Relaxed surfaces of Nd3Au3Sb4 (I-43d)

Miller indices refer to the conventional cell with roughly a = 10.1 Å. A slab's termination, or an adsorbate's site, needn't be the most stable one. Unless it was free, the lattice is the bulk crystal's, which may come from another functional.

A (110) slab (12 Au, 12 Nd and 16 Sb atoms), relaxed in r2SCAN+rVV10:
40
Lattice="8.5375 0 0 -2.8458 8.0492 0 0 0 29.4616" pbc="T T F"
Sb 5.025 3.792 7.423
Au -0.999 3.06 7.961
Sb 0.905 1.224 8.647
Au 3.747 1.746 8.708
Nd 2.028 4.271 8.774
Nd -2.101 5.963 9.408
Sb 0.98 7.286 9.669
Nd 6.379 1.641 10.302
Au 3.505 6.597 10.347
Sb 4.288 3.999 11.122
Sb -0.016 4.077 11.155
Nd 2.192 1.628 11.81
Au -0.604 6.655 12.019
Sb 5.287 7.431 12.302
Au -0.638 2.051 12.975
Nd 2.177 6.056 12.998
Sb 5.242 1.355 13.477
Au 3.589 3.549 13.833
Nd 6.445 4.62 13.809
Sb 0.952 3.486 14.749
Sb -0.471 7.51 14.713
Au 2.166 7.573 15.628
Nd 7.868 0.595 15.653
Sb 3.819 5.38 15.985
Nd 3.6 2.031 16.464
Au -2.061 6.076 16.487
Sb 6.71 3.406 17.16
Au 0.819 2.631 17.443
Nd 0.769 5.653 17.652
Sb 1.407 0.053 18.307
Sb 2.865 8.024 18.34
Au 4.928 2.573 19.114
Nd 4.956 5.665 19.159
Sb 2.403 3.261 19.792
Nd -0.678 1.938 20.054
Nd 3.451 0.246 20.687
Sb -0.518 5.249 20.814
Au 2.324 5.771 20.754
Au -2.422 7.085 21.5
Sb 3.602 7.816 22.038

A (110) slab (12 Au, 12 Nd and 16 Sb atoms), relaxed in r2SCAN+rVV10 with the first 15 atoms held:
40
Lattice="8.5375 0 0 -2.8458 8.0492 0 0 0 28.5903" pbc="T T F"
Nd 2.134 1.509 12.117
Au -0.711 6.54 12.117
Sb 5.198 7.35 12.456
Au -0.711 2.012 12.988
Nd 2.134 6.037 12.988
Sb 5.198 1.313 13.52
Au 3.557 3.522 13.859
Nd 6.403 4.528 13.859
Sb 0.929 3.41 14.731
Sb -0.494 7.435 14.731
Nd 7.826 0.503 15.602
Au 2.134 7.546 15.602
Sb 3.775 5.338 15.941
Nd 3.557 2.012 16.474
Au -2.134 6.037 16.474
Sb 5 3.482 7.272
Sb 4.061 6.209 7.455
Au -1.038 3.15 8.192
Sb 0.91 1.244 8.798
Nd 1.911 4.337 8.817
Au 3.618 1.898 9.142
Nd -2.052 6.005 9.426
Sb 0.941 7.324 9.917
Au 3.589 6.534 10.251
Nd 6.388 1.503 10.353
Sb 4.277 3.943 11.177
Sb -0.027 4.012 11.229
Sb 6.609 3.348 17.199
Au 0.752 2.598 17.402
Nd 0.7 5.574 17.431
Sb 1.335 0.034 18.186
Sb 2.875 8.014 18.574
Nd 5.084 5.654 19.249
Au 4.893 2.488 19.263
Sb 2.39 3.295 19.751
Nd -0.657 2.082 20.059
Au 1.986 5.916 20.071
Nd 2.967 0.209 20.679
Sb -0.59 5.198 20.922
Au 5.822 7.66 21.527

A (411) slab (30 Au, 30 Nd and 40 Sb atoms), relaxed in r2SCAN+rVV10 with the first 35 atoms held:
100
Lattice="13.9416 0 0 -6.9708 14.7873 0 0 0 27.138" pbc="T T F"
Nd -1.743 5.34 11.471
Au 5.228 5.34 11.471
Nd 4.357 2.465 11.762
Au 6.099 9.858 11.762
Sb 0 8.25 12.101
Au 9.585 4.108 12.343
Nd 0.871 11.501 12.343
Sb 9.246 6.857 12.407
Sb -1.21 14.251 12.407
Sb 3.485 9.253 12.456
Au 1.743 1.232 12.633
Nd 8.714 1.232 12.633
Au 0.871 5.751 12.924
Nd -4.357 13.144 12.924
Sb 6.971 4.142 13.263
Au 11.328 0 13.505
Nd 6.099 7.394 13.505
Sb 11.667 2.75 13.569
Sb 3.485 5.146 13.618
Sb 8.181 10.144 13.569
Au -1.743 11.912 13.795
Nd 5.228 11.912 13.795
Au 6.099 1.643 14.086
Nd -2.614 9.037 14.086
Sb 0 0.034 14.425
Nd 0.871 3.286 14.666
Sb -1.21 6.036 14.731
Au 2.614 10.68 14.666
Sb 2.275 13.43 14.731
Sb 3.485 1.038 14.779
Nd 1.743 7.804 14.957
Au 8.714 7.804 14.957
Nd 9.585 4.929 15.247
Au 7.842 12.323 15.247
Sb 0 10.714 15.586
Sb 12.77 1.278 7.365
Sb -3.217 10.939 8.07
Nd 1.777 3.172 8.173
Sb 10.468 7.343 8.23
Sb 0.182 5.881 8.43
Nd 3.03 14.761 8.415
Au 7.836 7.437 8.545
Sb 1.301 11.773 8.61
Au 10.572 4.817 8.704
Au 6.091 13.771 8.703
Sb 4.694 4.478 8.775
Nd -0.785 8.999 8.772
Au 4.485 1.701 8.943
Sb 7.171 1.5 9.079
Nd -1.627 13.508 9.188
Au -0.953 3.368 9.254
Nd 4.363 10.961 9.522
Sb 2.288 0.366 9.903
Nd 7.756 4.632 9.892
Sb 5.575 7.803 9.895
Au -4.436 12.478 9.922
Sb 10.456 2.583 10.135
Au 1.792 9.586 10.261
Nd 8.749 9.501 10.375
Nd 2.582 6.506 10.477
Au 0.936 14 10.574
Sb 6.97 12.355 10.86
Au -2.617 8.103 10.994
Sb -2.297 10.925 11.041
Nd 13.068 0.857 11.093
Sb 1.137 3.565 11.23
Sb 3.521 13.417 11.264
Au 4.346 6.509 15.808
Sb 8.174 1.925 15.921
Sb 4.64 9.283 15.902
Nd -0.986 13.995 15.929
Sb -3.452 11.687 16.01
Au 12.21 3.639 16.223
Nd 5.374 3.678 16.207
Nd 11.3 0.822 16.423
Au -0.913 8.283 16.498
Sb 6.859 6.688 16.948
Au 2.638 2.495 17.005
Nd 7.601 9.886 17.069
Sb 2.338 5.218 17.249
Sb -3.507 7.623 17.321
Sb 5.833 12.579 17.317
Au 1.758 14.162 17.262
Nd -4.817 14.295 17.405
Nd 2.799 11.3 17.709
Au 8.251 4.625 17.953
Nd -0.768 5.725 18.117
Sb 0.172 2.655 18.176
Nd -1.294 10.784 18.409
Au 13.364 0.141 18.45
Sb 10.589 3.41 18.576
Nd 4.001 7.592 18.58
Sb 1.049 8.604 18.558
Sb 4.673 1.661 18.655
Au -4.023 9.769 18.912
Au -1.906 13.786 18.915
Nd 7.707 1.641 19.007
Au 5.23 10.197 19.228
Sb 0.745 13.234 19.537
Sb -4.039 12.271 19.837

A (111) slab (24 Au, 24 Nd and 32 Sb atoms), relaxed in r2SCAN+rVV10 with the first 30 atoms held:
80
Lattice="13.9416 0 0 6.9708 12.0738 0 0 0 26.2514" pbc="T T F"
Sb 13.942 8.049 11.377
Nd 2.614 0.503 12.029
Au 5.228 2.012 12.029
Nd 12.199 2.012 12.029
Au 9.585 3.522 12.029
Au 6.099 6.54 12.029
Nd 6.099 9.558 12.029
Sb 11.667 5.338 12.246
Sb 17.427 7.435 12.246
Sb 12.731 11.375 12.246
Sb 6.971 4.025 12.8
Au 14.813 2.515 13.452
Nd 14.813 5.534 13.452
Nd 11.328 8.552 13.452
Au 8.714 10.062 13.452
Nd 15.684 10.062 13.452
Au 18.298 11.571 13.452
Sb 9.246 1.313 13.669
Sb 3.485 3.41 13.669
Sb 8.181 7.35 13.669
Sb 0 0 14.223
Nd 6.099 1.509 14.875
Nd 9.585 4.528 14.875
Nd 5.228 6.037 14.875
Au 12.199 6.037 14.875
Au 16.556 7.546 14.875
Au 13.07 10.565 14.875
Sb 12.731 3.326 15.092
Sb 18.637 9.363 15.092
Sb 10.456 11.459 15.092
Au 7.506 1.417 7.595
Au 4.445 4.865 7.595
Au 8.962 5.792 7.595
Sb 15.887 5.833 7.641
Sb 11.05 7.473 7.641
Sb 14.889 10.842 7.641
Sb 0 0 7.697
Nd 10.634 0.515 7.917
Nd 2.099 2.607 7.917
Nd 8.179 8.952 7.917
Sb 6.971 4.025 8.089
Au 13.084 2.26 9.054
Au 19.384 10.202 9.054
Au 9.356 11.686 9.054
Sb 4.581 1.358 9.229
Sb 10.475 3.288 9.229
Nd 12.974 5.402 9.222
Sb 5.857 7.428 9.229
Nd 16.718 8.535 9.222
Nd 12.133 10.211 9.222
Nd 7.825 1.554 10.528
Nd 4.404 4.521 10.528
Nd 8.684 6 10.528
Au 15.692 5.993 10.501
Au 11.286 7.562 10.501
Au 14.847 10.593 10.501
Sb 15.09 3.277 10.776
Sb 9.235 9.441 10.776
Sb 17.5 11.43 10.776
Sb 13.942 8.049 15.796
Nd 11.328 0.477 16.341
Nd 1.72 2.025 16.341
Nd 7.864 9.572 16.341
Au 8.682 2.002 16.52
Au 4.364 3.554 16.52
Au 7.867 6.518 16.52
Sb 16.22 5.399 16.779
Sb 10.507 7.402 16.779
Sb 15.098 11.347 16.779
Sb 6.971 4.025 17.202
Nd 12.947 5.268 17.583
Nd 16.847 8.579 17.583
Nd 12.03 10.301 17.583
Sb 4.611 1.283 18.062
Sb 10.525 3.352 18.062
Sb 5.776 7.439 18.062
Au 13.019 2.159 18.166
Au 19.504 10.195 18.166
Au 9.302 11.794 18.166
Sb 0 0 19.342

A (100) slab (18 Au, 18 Nd and 24 Sb atoms), relaxed in r2SCAN+rVV10:
60
Lattice="9.8582 0 0 0 9.8582 0 0 0 30.3073" pbc="T T F"
Au 8.7 0.24 8.008
Nd 5.915 4.964 7.971
Sb 6.5 1.769 8.187
Au 4.688 7.686 8.28
Sb 3.264 3.387 8.394
Nd 0.206 2.735 8.97
Sb 1.034 8.93 9.025
Sb 8.962 5.753 9.09
Au 2.539 1.159 9.953
Nd 2.602 6.17 10.031
Nd 7.154 8.475 10.027
Au 7.443 3.585 10.13
Sb 5.795 5.697 11.044
Sb 4.095 8.995 10.965
Au 9.828 7.427 11.184
Nd 4.928 2.422 11.337
Sb 8.291 1.53 11.729
Sb 1.666 3.272 11.749
Nd 1.282 9.829 12.52
Nd 8.622 4.913 12.607
Au 6.187 9.82 12.635
Au 3.681 4.918 12.653
Sb 1.584 6.545 13.417
Sb 8.267 8.184 13.434
Au 0.003 2.422 13.876
Nd 4.929 7.361 13.912
Sb 4.082 0.806 14.27
Sb 5.77 4.033 14.294
Nd 7.394 1.197 15.154
Nd 2.465 3.66 15.154
Au 7.394 6.131 15.154
Au 2.465 8.591 15.154
Sb 0.847 0.806 16.037
Sb 9.017 4.033 16.013
Au 4.926 2.422 16.431
Nd 0 7.361 16.396
Sb 3.346 6.545 16.89
Sb 6.52 8.184 16.873
Au 1.248 4.918 17.654
Nd 6.166 4.913 17.7
Au 8.601 9.82 17.672
Nd 3.647 9.829 17.787
Sb 6.496 1.53 18.578
Sb 3.263 3.272 18.558
Nd 0.001 2.422 18.97
Au 4.959 7.427 19.123
Sb 8.992 5.697 19.263
Sb 0.834 8.995 19.342
Au 7.344 3.585 20.177
Nd 2.328 6.17 20.276
Nd 7.634 8.475 20.28
Au 2.39 1.159 20.354
Sb 5.825 5.753 21.217
Nd 4.723 2.735 21.337
Sb 3.896 8.93 21.282
Sb 1.665 3.387 21.913
Au 0.241 7.686 22.027
Sb 8.288 1.769 22.12
Au 6.087 0.24 22.3
Nd 8.873 4.964 22.336

A (310) slab (24 Au, 24 Nd and 32 Sb atoms), relaxed in r2SCAN+rVV10 with the first 30 atoms held:
80
Lattice="9.8582 0 0 -4.9291 15.5872 0 0 0 27.9898" pbc="T T F"
Nd 2.465 1.948 12.436
Nd 4.929 5.845 12.436
Sb 9.002 1.017 12.523
Sb 6.538 8.811 12.523
Sb 0.856 11.387 12.588
Au -3.697 14.808 12.826
Nd 1.232 14.808 12.826
Sb 5.785 2.641 13.064
Sb 1.609 5.217 13.129
Sb 4.073 13.011 13.129
Nd 0 8.183 13.216
Nd -2.465 12.08 13.216
Au 7.394 6.625 13.995
Au 4.929 10.521 13.995
Sb 3.32 8.27 14.147
Nd -1.232 3.897 14.385
Au 3.697 3.897 14.385
Sb -1.609 15.111 14.623
Au 7.394 1.169 14.774
Au 0 12.859 14.774
Sb 1.609 2.576 15.64
Sb -0.856 10.37 15.64
Nd 2.465 11.301 15.554
Nd 4.929 15.198 15.554
Sb 5.785 5.152 15.705
Au 1.232 8.573 15.943
Nd 6.161 8.573 15.943
Sb -0.856 6.776 16.247
Sb 5.785 11.994 16.181
Sb 1.609 14.57 16.247
Sb 8.132 5.115 7.688
Au -2.6 13.563 7.785
Au -0.295 7.284 8.108
Sb 3.237 12.196 8.186
Nd 3.442 0.652 8.344
Au 8.538 0.669 8.378
Au 4.268 9.675 8.388
Sb 3.963 7.098 9.125
Sb 0.82 2.072 9.152
Sb 1.403 15.044 9.185
Nd -0.113 12.199 9.259
Nd 7.09 8.238 9.415
Nd 1.317 5.252 9.595
Au 6.092 5.426 9.552
Sb -3.341 11.327 9.736
Sb 4.08 3.561 9.751
Sb 0.83 9.034 9.755
Nd 5.161 14.223 9.967
Nd 7.38 2.763 10.105
Au 2.463 12.905 10.776
Au 4.951 1.179 10.895
Sb -1.594 14.49 11.028
Au -1.236 10.141 11.249
Nd 3.7 10.176 11.172
Sb -1.613 5.76 11.39
Au 2.448 7.387 11.497
Au 0.026 3.461 11.614
Nd 4.908 1.953 16.376
Nd 2.709 5.854 16.682
Au 0.096 4.344 17.106
Au 2.421 0.374 17.22
Sb 8.283 2.136 17.454
Au 3.687 13.279 17.529
Nd -1.226 13.321 17.642
Sb 3.309 8.858 17.758
Au -2.407 10.419 17.907
Nd 7.362 5.318 18.585
Nd -0.025 8.645 18.741
Au 4.894 6.949 18.855
Au 6.04 2.581 18.981
Nd 1.519 2.531 19.129
Sb 1.462 12.234 19.086
Sb -4.182 14.537 19.088
Nd 4.898 11.216 19.28
Nd 2.271 15.277 19.278
Sb 4.121 4.404 19.408
Sb 4.109 0.594 19.512
Sb 0.613 5.61 19.541
Sb 6.827 8.657 19.867
Au 2.317 9.924 20.09

A (211) slab (18 Au, 18 Nd and 24 Sb atoms), relaxed in r2SCAN+rVV10 with the first 24 atoms held:
60
Lattice="8.5375 0 0 0 13.9416 0 0 0 27.0907" pbc="T T F"
Au 3.557 7.842 11.282
Au 7.826 13.07 11.282
Sb 0.06 10.456 11.785
Sb 4.328 10.456 11.785
Nd 6.403 7.842 12.288
Nd 2.134 13.07 12.288
Sb 8.043 1.21 13.098
Sb 3.775 5.76 13.098
Nd 4.98 2.614 13.294
Nd 0.711 4.357 13.294
Au 2.134 1.743 13.797
Au 6.403 5.228 13.797
Nd 2.134 8.714 13.797
Nd 6.403 12.199 13.797
Au 7.826 9.585 14.3
Au 3.557 11.328 14.3
Sb 5.198 9.246 15.11
Sb 0.929 11.667 15.11
Sb 3.775 0 15.195
Sb 8.043 6.971 15.195
Au 6.403 0.871 15.306
Au 2.134 6.099 15.306
Sb 2.905 3.485 15.809
Sb 7.174 3.485 15.809
Sb 5.553 3.24 7.585
Sb 1.284 3.731 7.585
Nd 3.164 1.214 8.235
Nd 7.433 5.757 8.235
Sb 5.079 8.118 8.838
Sb 0.811 12.795 8.838
Nd 2.099 9.752 9.392
Nd 6.368 11.16 9.392
Nd 7.891 1.752 9.544
Nd 3.622 5.219 9.544
Au 7.79 8.534 9.478
Au 3.522 12.378 9.478
Au 4.991 2.604 10.235
Au 0.722 4.367 10.235
Sb 0.937 6.976 11.017
Sb 5.206 13.936 11.017
Sb 2.347 2.335 11.086
Sb 6.616 4.636 11.086
Nd 0.739 1.038 16.487
Nd 5.008 5.933 16.487
Sb 2.473 8.171 17.305
Nd 7.945 9.671 17.288
Nd 3.676 11.241 17.288
Sb 6.742 12.741 17.305
Nd 4.922 1.931 17.838
Nd 0.653 5.039 17.838
Au 5.226 8.552 17.946
Au 0.958 12.361 17.946
Au 2.001 2.231 19.112
Au 6.27 4.739 19.112
Sb 7.773 2.442 19.19
Sb 3.504 4.529 19.19
Au 0.537 7.698 19.16
Au 4.806 13.214 19.16
Sb 6.555 7.323 19.913
Sb 2.286 13.589 19.913

A (310) slab (24 Au, 24 Nd and 32 Sb atoms), relaxed in r2SCAN+rVV10 with the first 32 atoms held:
80
Lattice="9.8582 0 0 -4.9291 15.5872 0 0 0 27.2104" pbc="T T F"
Nd 1.232 5.456 11.267
Au 6.161 5.456 11.267
Sb 0.856 8.876 11.505
Sb 4.073 3.659 11.57
Sb -3.32 11.452 11.57
Nd 7.394 2.728 11.657
Nd 4.929 14.418 11.657
Au 4.929 1.169 12.436
Au 2.465 12.859 12.436
Sb -1.609 14.505 12.588
Au -1.232 10.132 12.826
Nd 3.697 10.132 12.826
Sb -1.609 5.759 13.064
Au 0 3.507 13.216
Au 2.465 7.404 13.216
Nd 2.465 1.948 13.995
Nd 4.929 5.845 13.995
Sb 9.002 1.017 14.081
Sb 6.538 8.811 14.081
Sb 0.856 11.387 14.147
Au -3.697 14.808 14.385
Nd 1.232 14.808 14.385
Sb 5.785 2.641 14.623
Sb 1.609 5.217 14.688
Sb 4.073 13.011 14.688
Nd 0 8.183 14.774
Nd -2.465 12.08 14.774
Au 7.394 6.625 15.554
Au 4.929 10.521 15.554
Sb 3.32 8.27 15.705
Nd -1.232 3.897 15.943
Au 3.697 3.897 15.943
Sb 1.965 5.383 7.318
Sb 5.597 8.388 7.695
Sb -0.817 13.464 7.695
Nd -0.183 2.901 7.911
Sb -0.786 9.596 7.863
Nd 2.216 14.471 7.94
Sb 6.478 2.018 8.101
Nd -3.379 11.503 8.094
Sb -4.19 15.115 8.127
Au 1.119 11.482 8.216
Au -0.001 7.02 8.365
Nd 5.051 5.217 8.462
Nd 2.454 8.692 8.637
Au 2.499 3.62 9.274
Sb 8.203 5.138 9.408
Nd 3.778 0.752 9.531
Au 8.607 0.772 9.696
Sb 3.366 11.904 9.731
Au -2.498 13.698 9.989
Au 5.043 9.69 10.095
Nd -2.197 8.137 10.525
Nd -0.024 12.078 10.826
Sb 0.879 2.028 10.966
Sb 4.116 7.266 10.973
Sb 1.616 15.055 10.984
Sb -1.603 15.134 16.184
Au 0.036 12.87 16.35
Au 7.387 1.157 16.426
Nd 2.483 11.259 17.134
Nd -4.721 15.446 17.243
Sb -0.747 10.407 17.285
Sb 5.759 5.059 17.436
Sb 1.576 2.728 17.465
Nd 6.217 8.666 17.512
Au 1.235 8.571 17.633
Nd 2.191 5.798 17.783
Nd 4.822 1.884 17.951
Sb -0.957 6.937 18.016
Sb 1.387 14.627 18.025
Sb 5.666 12.014 18.055
Au -0.649 4.372 18.749
Au 3.562 13.429 18.86
Nd -1.518 13.495 18.885
Sb 8.156 1.879 19.014
Au 4.615 6.814 19.127
Au 2.296 0.554 19.429
Au -2.263 10.63 19.5
Sb 3.155 8.958 19.595

A (411) slab (30 Au, 30 Nd and 40 Sb atoms), relaxed in r2SCAN+rVV10 with the first 37 atoms held:
100
Lattice="13.9416 0 0 -6.9708 14.7873 0 0 0 26.8962" pbc="T T F"
Sb 8.181 5.214 11.31
Sb 4.696 12.608 11.31
Sb 3.485 0.217 11.358
Au -1.743 6.983 11.536
Nd 5.228 6.983 11.536
Nd 11.328 4.108 11.826
Au -0.871 11.501 11.826
Sb 6.971 9.893 12.165
Au 2.614 5.751 12.407
Nd -6.099 13.144 12.407
Sb 12.731 1.107 12.472
Sb 2.275 8.5 12.472
Sb -3.485 10.896 12.52
Nd 1.743 2.875 12.698
Au 8.714 2.875 12.698
Nd 9.585 0 12.988
Au 7.842 7.394 12.988
Sb 0 5.785 13.327
Au 4.357 1.643 13.569
Sb 4.696 4.393 13.633
Nd -0.871 9.037 13.569
Sb 1.21 11.787 13.633
Sb 10.456 6.789 13.682
Nd -1.743 13.555 13.859
Au 5.228 13.555 13.859
Au -0.871 3.286 14.15
Nd 4.357 10.68 14.15
Sb 6.971 1.677 14.489
Nd 7.842 4.929 14.731
Au -4.357 12.323 14.731
Sb 2.275 0.285 14.795
Sb 10.456 2.681 14.844
Sb 5.76 7.679 14.795
Au 1.743 9.447 15.021
Nd 8.714 9.447 15.021
Nd 2.614 6.572 15.312
Au 0.871 13.966 15.312
Sb 5.886 2.757 7.625
Sb 3.358 12.876 7.635
Sb 8.9 10.044 7.706
Nd 7.915 0.19 7.836
Au 9.736 7.428 7.842
Sb 6.969 7.636 8.077
Nd 8.719 4.574 8.236
Sb 3.534 8.995 8.276
Nd 2.849 1.63 8.381
Au 0.895 9.019 8.575
Sb -2.131 5.979 8.719
Nd 6.003 10.931 8.679
Au 3.699 6.476 8.796
Sb -5.802 13.517 8.779
Au 5.275 0.213 8.935
Au 11.432 3.263 8.97
Nd 12.263 0.234 9.207
Sb 0.163 3.203 9.284
Au 6.093 4.978 9.381
Nd -2.754 12.3 9.479
Sb 9.344 1.923 10.048
Nd 0.824 6.33 10
Sb -1.311 9.372 10.036
Au 2.619 13.943 10.105
Sb 3.456 4.22 10.163
Au 8.608 11.115 10.279
Nd 1.779 11.129 10.396
Au 0.906 0.857 10.644
Nd 9.567 8.271 10.64
Au 4.367 9.795 11.023
Sb -0.004 14.019 10.966
Nd 6.084 2.465 11.136
Sb 6.985 12.346 15.623
Nd 13.074 0.821 15.891
Au -2.581 8.084 15.906
Sb -2.332 10.912 16.018
Sb 1.121 3.496 16.201
Au 5.249 5.294 16.201
Nd -1.966 5.146 16.303
Sb 3.463 13.46 16.284
Nd 4.21 2.481 16.506
Au 6.073 9.891 16.456
Sb -0.104 8.301 17.116
Nd 0.707 11.458 17.11
Nd 8.903 1.457 17.221
Sb 9.11 6.954 17.216
Sb 3.432 9.417 17.378
Au 1.632 0.986 17.482
Au 0.775 5.816 17.509
Sb -1.115 14.154 17.477
Au 9.418 4.367 17.802
Nd -4.365 12.908 17.804
Nd 5.96 7.451 18.167
Au 11.639 0.363 18.344
Sb 3.632 5.02 18.442
Nd 5.543 12.135 18.406
Au 6.264 1.754 18.543
Sb 6.674 4.36 18.511
Sb 7.967 10.174 18.607
Nd -3.002 9.194 18.652
Sb 11.415 2.963 18.867
Au -1.874 11.838 19.239
Sb -6.732 14.585 19.422

A (110) slab (18 Au, 18 Nd and 24 Sb atoms), relaxed in r2SCAN+rVV10 with the first 26 atoms held:
60
Lattice="8.5375 0 0 -2.8458 8.0492 0 0 0 36.4325" pbc="T T F"
Au 3.557 3.522 13.859
Nd 6.403 4.528 13.859
Sb 0.929 3.41 14.731
Sb -0.494 7.435 14.731
Nd 7.826 0.503 15.602
Au 2.134 7.546 15.602
Sb 3.775 5.338 15.941
Nd 3.557 2.012 16.474
Au -2.134 6.037 16.474
Sb 6.62 3.326 17.006
Au 0.711 2.515 17.345
Nd 0.711 5.534 17.345
Sb 1.482 0 18.216
Sb 5.751 0 18.216
Au 4.98 2.515 19.088
Nd 4.98 5.534 19.088
Sb 2.352 3.326 19.427
Nd -0.711 2.012 19.959
Au 2.134 6.037 19.959
Sb -0.494 5.338 20.491
Nd 3.557 0.503 20.83
Au -2.134 7.546 20.83
Sb 5.198 3.41 21.702
Sb 3.775 7.435 21.702
Au -0.711 3.522 22.573
Nd 2.134 4.528 22.573
Sb 4.985 3.745 7.421
Au -1.037 3.008 7.954
Sb 0.866 1.172 8.65
Au 3.705 1.703 8.719
Nd 1.985 4.22 8.777
Nd 6.399 5.911 9.41
Sb 0.936 7.238 9.676
Nd 6.341 1.591 10.292
Au 3.467 6.544 10.332
Sb 4.248 3.946 11.128
Sb -0.06 4.027 11.155
Nd 2.158 1.571 11.823
Au -0.659 6.588 12.039
Sb 5.243 7.371 12.292
Au -0.68 1.992 12.956
Nd 2.138 6.008 12.971
Sb 5.19 1.312 13.456
Sb 0.921 1.312 22.976
Au 3.589 1.992 23.476
Nd 6.406 6.008 23.462
Sb 0.974 7.371 24.14
Au 3.61 6.588 24.393
Nd 6.426 1.571 24.609
Sb -0.021 3.946 25.304
Sb 4.209 4.027 25.277
Nd 2.072 1.591 26.14
Au -0.802 6.544 26.1
Sb 5.204 7.238 26.757
Nd 2.13 5.911 27.023
Au -0.563 1.703 27.714
Nd 6.254 4.22 27.656
Sb 5.135 1.172 27.782
Au 3.232 3.008 28.478
Sb 0.716 3.745 29.011

A (110) slab with O added as an adsorbate (12 Au, 12 Nd, 1 O and 16 Sb atoms), relaxed in RPBE with the first 31 atoms held:
41
Lattice="8.8446 0 0 -2.9482 8.3387 0 0 0 29.9631" pbc="T T F"
Sb 5.272 3.871 6.443
Au -0.978 3.146 6.982
Au 3.904 1.762 7.623
Sb 1.004 1.315 7.684
Nd 2.16 4.372 7.809
Nd 6.654 6.129 8.426
Sb 1.008 7.513 8.604
Nd 6.54 1.706 9.296
Au 3.621 6.877 9.313
Sb -0.043 4.24 10.126
Sb 4.43 4.167 10.121
Nd 2.244 1.696 10.833
Au -0.618 6.92 11.003
Sb 5.477 7.721 11.288
Au -0.681 2.137 11.974
Nd 2.222 6.25 11.984
Sb 5.411 1.441 12.459
Nd 6.65 4.791 12.775
Au 3.713 3.704 12.854
Sb 0.976 3.624 13.742
Sb -0.499 7.793 13.721
Au 2.239 7.873 14.609
Nd 8.124 0.622 14.688
Sb 3.936 5.61 15.004
Nd 3.696 2.081 15.479
Au -2.155 6.307 15.49
Sb 6.951 3.552 16.175
Au 0.856 2.751 16.46
Nd 0.77 5.866 16.631
Sb 1.431 0.071 17.337
Sb 2.956 8.337 17.343
Au 5 2.871 18.05
Nd 5.038 5.904 18.133
Sb 2.388 3.378 18.849
Nd 7.796 1.971 19.21
Nd 3.958 0.417 19.767
Sb -0.496 5.628 19.813
Au 2.372 5.994 19.824
Au -2.416 7.699 20.08
O 6.073 1.144 20.557
Sb 3.99 7.654 21.316

A (110) slab with O added as an adsorbate (12 Au, 12 Nd, 1 O and 16 Sb atoms), relaxed in RPBE with the first 31 atoms held:
41
Lattice="8.8446 0 0 -2.9482 8.3387 0 0 0 29.9631" pbc="T T F"
Sb 5.272 3.871 6.443
Au -0.978 3.146 6.982
Au 3.904 1.762 7.623
Sb 1.004 1.315 7.684
Nd 2.16 4.372 7.809
Nd 6.654 6.129 8.426
Sb 1.008 7.513 8.604
Nd 6.54 1.706 9.296
Au 3.621 6.877 9.313
Sb -0.043 4.24 10.126
Sb 4.43 4.167 10.121
Nd 2.244 1.696 10.833
Au -0.618 6.92 11.003
Sb 5.477 7.721 11.288
Au -0.681 2.137 11.974
Nd 2.222 6.25 11.984
Sb 5.411 1.441 12.459
Nd 6.65 4.791 12.775
Au 3.713 3.704 12.854
Sb 0.976 3.624 13.742
Sb -0.499 7.793 13.721
Au 2.239 7.873 14.609
Nd 8.124 0.622 14.688
Sb 3.936 5.61 15.004
Nd 3.696 2.081 15.479
Au -2.155 6.307 15.49
Sb 6.951 3.552 16.175
Au 0.856 2.751 16.46
Nd 0.77 5.866 16.631
Sb 1.431 0.071 17.337
Sb 2.956 8.337 17.343
Au 5.086 2.761 18.099
Nd 5.058 5.935 18.138
Sb 2.474 3.417 18.811
Nd 8.106 2.009 19.27
Sb -0.793 5.791 19.63
Nd 3.714 0.415 19.708
Au 2.322 6.049 19.66
O -0.744 3.873 20.323
Au 6.071 7.364 20.706
Sb 3.52 8.04 21.23

A (110) slab with O added as an adsorbate (12 Au, 12 Nd, 1 O and 16 Sb atoms, net moment 0.5 μB), relaxed in RPBE with the first 31 atoms held:
41
Lattice="8.8446 0 0 -2.9482 8.3387 0 0 0 29.9631" pbc="T T F"
Sb 5.272 3.871 6.443
Au -0.978 3.146 6.982
Au 3.904 1.762 7.623
Sb 1.004 1.315 7.684
Nd 2.16 4.372 7.809
Nd 6.654 6.129 8.426
Sb 1.008 7.513 8.604
Nd 6.54 1.706 9.296
Au 3.621 6.877 9.313
Sb -0.043 4.24 10.126
Sb 4.43 4.167 10.121
Nd 2.244 1.696 10.833
Au -0.618 6.92 11.003
Sb 5.477 7.721 11.288
Au -0.681 2.137 11.974
Nd 2.222 6.25 11.984
Sb 5.411 1.441 12.459
Nd 6.65 4.791 12.775
Au 3.713 3.704 12.854
Sb 0.976 3.624 13.742
Sb -0.499 7.793 13.721
Au 2.239 7.873 14.609
Nd 8.124 0.622 14.688
Sb 3.936 5.61 15.004
Nd 3.696 2.081 15.479
Au -2.155 6.307 15.49
Sb 6.951 3.552 16.175
Au 0.856 2.751 16.46
Nd 0.77 5.866 16.631
Sb 1.431 0.071 17.337
Sb 2.956 8.337 17.343
Au 5.117 2.58 18.126
Nd 5.052 5.874 18.118
Sb 2.603 3.636 18.57
Au 2.127 6.249 19.531
Nd -0.099 1.968 19.648
Sb -0.57 5.411 19.828
Nd 3.255 0.456 19.949
Au 6.217 7.02 20.583
O 1.489 1.255 20.898
Sb 3.701 8.011 20.931
